Relaxed crystal structures

Eu3Au2 (R-3), relaxed in r2SCAN:
{"group": "R-3", "cell": {"a": 9.28, "c": 17.947}, "sites": [["Eu", "3a", 0, 0, 0], ["Eu", "6c", 0, 0, 0.1997], ["Eu", "18f", 0.0053, 0.2525, 0.5929], ["Au", "18f", 0.0218, 0.6119, 0.5688]]}

La7As8 (R-3), relaxed in r2SCAN:
{"group": "R-3", "cell": {"a": 11.902, "c": 11.013}, "sites": [["La", "3a", 0, 0, 0], ["As", "6c", 0, 0, 0.3949], ["La", "18f", 0.2553, 0.0487, 0.3303], ["As", "18f", 0.2384, 0.0511, 0.8357]]}

Li2La6As7 (R-3), relaxed in r2SCAN:
{"group": "R-3", "cell": {"a": 11.474, "c": 11.026}, "sites": [["As", "3a", 0, 0, 0], ["Li", "6c", 0, 0, 0.3778], ["As", "18f", 0.2384, 0.0467, 0.3249], ["La", "18f", 0.2453, 0.052, 0.8359]]}

La6Ga2As7 (R-3), no spin, relaxed in r2SCAN:
{"group": "R-3", "cell": {"a": 11.366, "c": 11.129}, "sites": [["As", "3a", 0, 0, 0], ["Ga", "6c", 0, 0, 0.3925], ["As", "18f", 0.2344, 0.0463, 0.3275], ["La", "18f", 0.2407, 0.0488, 0.8355]]}

La6Ge2As7 (R-3), no spin, relaxed in r2SCAN:
{"group": "R-3", "cell": {"a": 11.396, "c": 10.967}, "sites": [["As", "3a", 0, 0, 0], ["Ge", "6c", 0, 0, 0.3855], ["As", "18f", 0.2357, 0.0464, 0.3353], ["La", "18f", 0.2371, 0.0473, 0.8349]]}

La6Al2As7 (R-3), relaxed in r2SCAN:
{"group": "R-3", "cell": {"a": 11.323, "c": 11.252}, "sites": [["As", "3a", 0, 0, 0], ["Al", "6c", 0, 0, 0.3899], ["As", "18f", 0.2329, 0.0461, 0.3252], ["La", "18f", 0.2427, 0.0499, 0.8372]]}

Y6Al2As7 (R-3), relaxed in r2SCAN:
{"group": "R-3", "cell": {"a": 10.808, "c": 10.607}, "sites": [["As", "3a", 0, 0, 0], ["Al", "6c", 0, 0, 0.3862], ["As", "18f", 0.2407, 0.0476, 0.3266], ["Y", "18f", 0.2403, 0.0501, 0.8354]]}

La6Al2As7 (R-3), relaxed in PBE:
{"group": "R-3", "cell": {"a": 11.343, "c": 11.228}, "sites": [["As", "3a", 0, 0, 0], ["Al", "6c", 0, 0, 0.3892], ["As", "18f", 0.2345, 0.0463, 0.3255], ["La", "18f", 0.2417, 0.0496, 0.8363]]}

La6Mg2As7 (R-3), relaxed in r2SCAN:
{"group": "R-3", "cell": {"a": 11.502, "c": 11.16}, "sites": [["As", "3a", 0, 0, 0], ["Mg", "6c", 0, 0, 0.3659], ["As", "18f", 0.2382, 0.0464, 0.3253], ["La", "18f", 0.2469, 0.053, 0.8403]]}
